Relaxed structures: Si0.28125Ge0.71875/Si0.71875Ge0.1875Sn0.09375 on Si(110)

Each layer is strained to the substrate's lattice, and an alloy is one quasirandom cell.

Bulk Si0.71875Ge0.1875Sn0.09375, strained in its (110) plane (6 Ge, 23 Si and 3 Sn atoms), relaxed in r2SCAN+rVV10:
32
Lattice="7.682 0 0 0 10.864 0 0 0 7.9866" pbc="T T T"
Si 3.832 5.344 0.872
Si 5.893 9.444 0.944
Sn 3.933 0.105 1.032
Si 7.595 0.112 0.953
Si 1.899 4.038 0.978
Si 5.777 4.067 1.003
Si 0.007 5.44 1.001
Sn 1.806 9.374 0.98
Ge 7.662 1.378 3.005
Si 1.916 2.787 3.015
Si 5.754 2.805 3.026
Si 0.002 6.703 3.026
Sn 3.848 6.714 3.001
Ge 5.899 8.222 2.979
Si 3.846 1.484 3.132
Si 1.793 8.11 3.125
Si 3.835 0.04 4.973
Si 0.001 0.06 5.034
Si 1.873 4.072 5.013
Si 5.797 4.079 4.986
Si 7.659 5.432 4.99
Ge 1.9 9.512 5.018
Ge 5.778 9.532 5.034
Si 3.854 5.321 5.108
Ge 3.819 1.462 6.865
Si 1.919 8.003 6.868
Si 0.01 1.36 6.976
Si 1.851 2.761 6.971
Ge 5.825 2.781 6.96
Si 3.872 6.729 6.968
Si 7.669 6.712 6.958
Si 5.787 8.111 6.989

A superlattice of the two layers (58 Ge, 64 Si and 6 Sn atoms), relaxed in r2SCAN:
128
Lattice="7.682 0 0 0 10.864 0 0 0 31.9808" pbc="T T T"
Si 5.791 9.487 0.943
Si 7.666 0.005 0.966
Ge 1.906 4.029 0.963
Si 5.769 4.076 0.958
Ge 3.856 5.444 0.958
Ge 7.66 5.481 0.96
Ge 1.883 9.463 0.952
Ge 3.853 10.834 0.97
Si 0.01 1.32 2.924
Si 1.892 2.679 2.937
Ge 5.788 2.717 2.912
Ge 3.826 1.323 2.978
Ge 3.854 6.776 2.972
Si 7.665 6.786 2.957
Ge 1.891 8.144 2.972
Ge 5.787 8.205 2.966
Ge 1.897 4.006 4.922
Ge 7.677 5.459 4.921
Si 3.868 0 4.958
Ge 7.652 0.054 4.963
Ge 5.779 4.023 4.952
Ge 3.841 5.412 4.962
Ge 1.932 9.52 4.959
Si 5.751 9.52 4.96
Ge 3.853 1.318 6.939
Si 7.67 1.311 6.999
Ge 1.886 2.692 6.97
Ge 5.796 2.725 6.996
Ge 3.852 6.761 6.973
Ge 7.671 6.759 6.963
Ge 1.916 8.158 6.955
Ge 5.767 8.214 6.967
Ge 1.883 9.507 8.948
Si 7.661 0.03 8.969
Ge 1.911 4.01 9.016
Si 5.772 4.036 8.98
Ge 3.867 5.403 8.978
Ge 7.656 5.443 9.012
Si 5.795 9.517 8.975
Ge 3.861 10.849 8.958
Ge 5.789 2.685 10.938
Ge 1.896 8.162 10.947
Si 0.018 1.307 10.95
Ge 3.826 1.301 10.986
Si 1.898 2.664 10.99
Ge 3.854 6.787 10.958
Si 7.669 6.806 10.972
Ge 5.787 8.216 10.981
Ge 5.789 4.041 12.935
Ge 3.852 5.419 12.947
Ge 7.674 5.469 12.924
Ge 7.658 0.034 12.991
Ge 1.894 4.029 12.951
Ge 1.937 9.494 12.968
Si 5.755 9.501 13.004
Si 3.87 10.852 12.973
Ge 3.856 1.418 14.871
Ge 1.919 8.05 14.902
Si 7.658 1.347 14.994
Ge 1.863 2.743 15.021
Ge 5.815 2.788 15
Ge 3.883 6.705 14.994
Ge 7.666 6.673 15.023
Ge 5.794 8.179 15.011
Si 3.843 5.316 16.924
Si 7.585 0.154 16.994
Sn 1.798 9.427 17.037
Si 5.901 9.48 17.015
Sn 3.943 0.131 17.074
Si 1.909 4.031 17.053
Si 5.779 4.04 17.058
Si 0.006 5.404 17.081
Sn 3.849 6.724 19.029
Ge 5.907 8.223 19.023
Ge 7.663 1.396 19.06
Si 1.92 2.793 19.084
Si 5.753 2.811 19.093
Si 0.004 6.699 19.079
Si 3.848 1.494 19.187
Si 1.788 8.114 19.158
Si 3.836 0.038 21.017
Si 5.796 4.097 21.042
Si 7.663 5.443 21.049
Si 0.004 0.063 21.075
Si 1.878 4.086 21.069
Ge 1.9 9.511 21.061
Ge 5.781 9.536 21.076
Si 3.854 5.343 21.151
Ge 3.819 1.457 22.915
Si 1.918 8.021 22.926
Si 0.012 1.365 23.016
Si 1.855 2.765 23.014
Ge 5.823 2.783 23.007
Si 3.87 6.748 23.013
Si 7.67 6.729 23.008
Si 5.787 8.123 23.033
Si 3.832 5.357 24.897
Si 7.594 0.126 24.985
Si 1.902 4.05 24.994
Si 5.776 4.081 25.028
Si 0.009 5.445 25.023
Sn 1.803 9.383 25.037
Si 5.896 9.453 24.972
Sn 3.935 0.114 25.084
Ge 7.657 1.41 27.027
Si 1.915 2.809 27.027
Sn 3.848 6.713 27.037
Ge 5.906 8.214 26.995
Si 5.752 2.843 27.059
Si 0.001 6.685 27.054
Si 3.849 1.518 27.173
Si 1.785 8.099 27.177
Si 3.834 0.049 28.992
Si 7.679 0.081 29.039
Si 1.881 4.067 29.033
Si 5.788 4.083 29.046
Si 7.667 5.44 29.036
Ge 1.895 9.537 29.044
Ge 5.777 9.553 29.023
Si 3.843 5.339 29.161
Si 7.675 6.81 30.943
Si 0.021 1.332 31.01
Ge 3.815 1.356 30.97
Si 1.877 2.712 30.955
Ge 5.802 2.721 30.988
Si 3.842 6.802 30.983
Si 1.915 8.129 30.971
Si 5.762 8.155 30.98
